Relaxed structures from a DFT study of the aqueous equilibrium [Ga(NH3)(H2O)5]³⁺ ⇌ [Ga(NH3)(OH)(H2O)4]²⁺ + H⁺

They can include metastable forms and fragments. Learned potentials proposed many of the starting structures.

A dissolved species (1 Ga, 13 H, 1 N and 5 O atoms, charge +3, singlet), relaxed in B3LYP-D4 in a continuum of water:
20
pbc="F F F"
Ga 0.034 -0.06 0.017
N 0.528 -0.502 1.907
H 0.636 -1.514 2.041
H -0.178 -0.18 2.578
H 1.42 -0.071 2.173
O -0.935 -1.809 -0.241
O 1.024 1.702 0.102
O -0.434 0.331 -1.91
O 1.716 -0.944 -0.663
O -1.693 0.837 0.561
H -1.498 -1.873 -1.034
H -1.454 -2.172 0.499
H 0.962 2.23 0.919
H 0.872 2.317 -0.637
H 0.301 0.42 -2.542
H -1.043 1.073 -2.076
H 1.6 -1.697 -1.27
H 2.393 -0.366 -1.058
H -1.737 1.804 0.452
H -2.514 0.474 0.182

A dissolved species (1 Ga, 13 H, 1 N and 5 O atoms, charge +3, singlet), relaxed in B3LYP-D4 in a continuum of water:
20
pbc="F F F"
Ga 0 0.02 -0.001
N 0.086 1.549 -1.297
H 0.673 2.307 -0.932
H -0.846 1.944 -1.464
H 0.47 1.282 -2.21
O -1.957 0.379 0.376
O -0.022 -1.561 1.261
O -0.56 -1.339 -1.383
O 1.977 -0.354 -0.187
O 0.43 1.246 1.549
H -2.585 -0.213 -0.076
H -2.231 0.405 1.311
H -0.867 -2.042 1.318
H 0.255 -1.378 2.177
H -0.648 -1.068 -2.314
H -0.079 -2.187 -1.383
H 2.283 -1.239 0.079
H 2.417 -0.152 -1.033
H -0.144 1.19 2.334
H 1.348 1.212 1.874

A dissolved species (1 Ga, 13 H, 1 N and 5 O atoms, charge +3, singlet), relaxed in B3LYP-D4 in a continuum of water:
20
pbc="F F F"
Ga 0.033 0.063 0.003
N 0.008 1.609 -1.271
H 0.084 1.307 -2.248
H 0.787 2.251 -1.088
H -0.855 2.158 -1.189
O -1.95 0.172 0.365
O 0.144 -1.459 1.336
O -0.283 -1.29 -1.463
O 2.028 -0.146 -0.192
O 0.349 1.313 1.559
H -2.555 0.367 -0.373
H -2.337 -0.58 0.85
H -0.237 -2.314 1.069
H -0.175 -1.275 2.238
H 0.434 -1.928 -1.632
H -1.109 -1.803 -1.406
H 2.418 -0.92 0.251
H 2.418 -0.108 -1.084
H -0.374 1.396 2.207
H 1.17 1.188 2.069

A dissolved species (1 Ga, 13 H, 1 N and 5 O atoms, charge +3, singlet), relaxed in B3LYP-D4 in a continuum of water:
20
pbc="F F F"
Ga 0.036 0.018 0.047
N 0.101 1.515 -1.289
H 0.801 2.217 -1.025
H -0.799 2.004 -1.362
H 0.341 1.185 -2.23
O -1.915 0.326 0.46
O 0.06 -1.467 1.417
O -0.464 -1.413 -1.291
O 1.996 -0.373 -0.208
O 0.509 1.283 1.548
H -2.522 0.491 -0.285
H -2.349 -0.337 1.027
H -0.459 -2.265 1.208
H -0.145 -1.227 2.338
H -1.297 -1.286 -1.779
H 0.213 -1.653 -1.949
H 2.333 -1.167 0.245
H 2.356 -0.395 -1.113
H -0.158 1.407 2.247
H 1.362 1.138 1.995

A dissolved species with 12 outer waters (1 Ga, 37 H, 1 N and 17 O atoms, charge +3, singlet), relaxed in B3LYP-D4 in a continuum of water:
56
pbc="F F F"
Ga 0.136 0.095 -0.975
N 0.132 1.617 -2.332
H 0.934 1.561 -2.971
H 0.149 2.542 -1.888
H -0.715 1.571 -2.904
O -1.784 0.487 -0.612
O 0.204 -1.426 0.362
O -0.414 -1.18 -2.427
O 2.081 -0.342 -1.372
O 0.732 1.321 0.53
H -2.011 1.363 -0.187
H -2.367 -0.207 -0.196
H 0.079 -2.35 -0.002
H -0.414 -1.347 1.147
H 0.304 -1.85 -2.624
H -1.22 -1.724 -2.204
H 2.7 -0.048 -0.654
H 2.419 0.031 -2.234
H 0.147 1.333 1.349
H 1.665 1.144 0.821
O -0.132 2.753 4.801
H -0.817 3.301 5.217
H 0.611 3.361 4.658
O 1.541 -2.991 -2.625
H 2.167 -2.414 -2.156
H 1.11 -3.512 -1.913
O -1.423 -1.169 2.445
H -1.306 -0.201 2.637
H -1.217 -1.649 3.26
O -3.292 -1.406 0.521
H -2.772 -1.444 1.361
H -4.202 -1.176 0.763
O 0.033 3.95 -0.265
H 0.523 3.212 0.149
H 0.424 4.763 0.089
O -0.155 -3.878 -0.62
H -0.233 -4.617 0.003
H -1.053 -3.733 -1.003
O 3.248 0.493 0.892
H 4.085 0.929 1.108
H 3.187 -0.338 1.43
O -2.42 -2.789 -1.66
H -2.874 -2.37 -0.89
H -3.113 -3.114 -2.254
O -2.3 2.819 0.557
H -3.133 3.282 0.376
H -1.569 3.41 0.249
O 2.551 -1.876 1.944
H 1.722 -1.781 1.429
H 2.269 -1.906 2.871
O -0.955 1.464 2.547
H -0.677 1.968 3.352
H -1.606 2.019 2.066
O 2.724 0.73 -3.72
H 2.738 0.098 -4.457
H 3.557 1.222 -3.791

A dissolved species (1 Ga, 12 H, 1 N and 5 O atoms, charge +2, singlet), relaxed in B3LYP-D4 in a continuum of water:
19
pbc="F F F"
Ga -0.116 0.186 -0.154
N 0.828 -0.007 -1.937
H 1.832 0.187 -1.872
H 0.436 0.653 -2.617
H 0.727 -0.945 -2.337
O 1.276 -1.145 0.617
O -1.287 -1.485 -0.496
O -1.389 1.399 -0.751
O -0.784 0.129 1.828
O 1.231 1.615 0.473
H 1.456 -1.956 0.11
H 1.079 -1.432 1.526
H -1.225 -2.214 0.146
H -2.234 -1.286 -0.597
H -2.004 1.651 -0.048
H -0.775 0.992 2.278
H -1.686 -0.221 1.936
H 1.804 1.398 1.229
H 0.834 2.482 0.665

A dissolved species (1 Ga, 10 H, 1 N and 4 O atoms, charge +2, singlet), relaxed in B3LYP-D4 in a continuum of water:
16
pbc="F F F"
Ga 0.343 0.005 0.099
N -0.969 -0.882 1.28
H -0.79 -1.89 1.353
H -1.928 -0.769 0.929
H -0.949 -0.495 2.231
O -0.632 0.959 -1.329
O 2.146 0.062 0.289
O 0.318 -1.652 -1.135
O 0.187 1.728 1.206
H -0.549 0.624 -2.241
H -0.549 1.929 -1.363
H 2.593 -0.675 -0.154
H -0.503 -1.846 -1.623
H 1.041 -1.701 -1.785
H 0.893 2.382 1.058
H -0.653 2.22 1.185

A dissolved species with 12 outer waters (1 Ga, 36 H, 1 N and 17 O atoms, charge +2, singlet), relaxed in B3LYP-D4 in a continuum of water:
55
pbc="F F F"
Ga 1.073 -0.334 0.733
N 2.56 1.09 0.827
H 2.19 2.033 0.987
H 3.122 1.128 -0.028
H 3.199 0.881 1.598
O 0.346 0.462 2.507
O 1.998 -1.649 1.744
O -0.049 1.068 -0.26
O -0.629 -1.422 0.546
O 1.819 -0.965 -1.034
H 0.203 -0.234 3.187
H -0.456 1.053 2.483
H 1.97 -2.517 1.306
H -1.032 0.932 -0.156
H 0.112 1.993 0.115
H -0.707 -2.251 1.084
H -0.947 -1.62 -0.381
H 1.978 -0.321 -1.783
H 1.52 -1.833 -1.415
O 0.981 -3.371 -1.884
H 1.121 -3.851 -1.025
H 1.484 -3.852 -2.557
O 0.515 -1.935 3.87
H 0.987 -2.105 4.698
H 1.211 -1.901 3.136
O -0.489 4.654 -1.58
H -0.392 3.836 -2.119
H -1.433 4.873 -1.626
O -1.712 2.177 2.324
H -2.253 1.807 1.587
H -2.316 2.302 3.072
O -0.036 2.176 -2.822
H -0.701 1.812 -3.426
H -0.137 1.672 -1.983
O -1.394 -2.01 -1.933
H -0.595 -2.561 -2.106
H -1.299 -1.237 -2.51
O -2.701 1.052 0.036
H -3.217 0.234 -0.011
H -3.032 1.642 -0.689
O -3.369 2.816 -1.916
H -4.063 2.557 -2.541
H -2.569 2.908 -2.459
O 0.288 3.45 0.77
H -0.05 4.001 0.023
H -0.453 3.349 1.401
O 2.361 0.793 -2.956
H 2.539 0.389 -3.818
H 1.548 1.336 -3.082
O -0.762 -3.594 2.153
H -0.423 -3.137 2.962
H -1.611 -3.998 2.388
O 1.376 -4.328 0.603
H 1.75 -5.201 0.79
H 0.574 -4.249 1.17
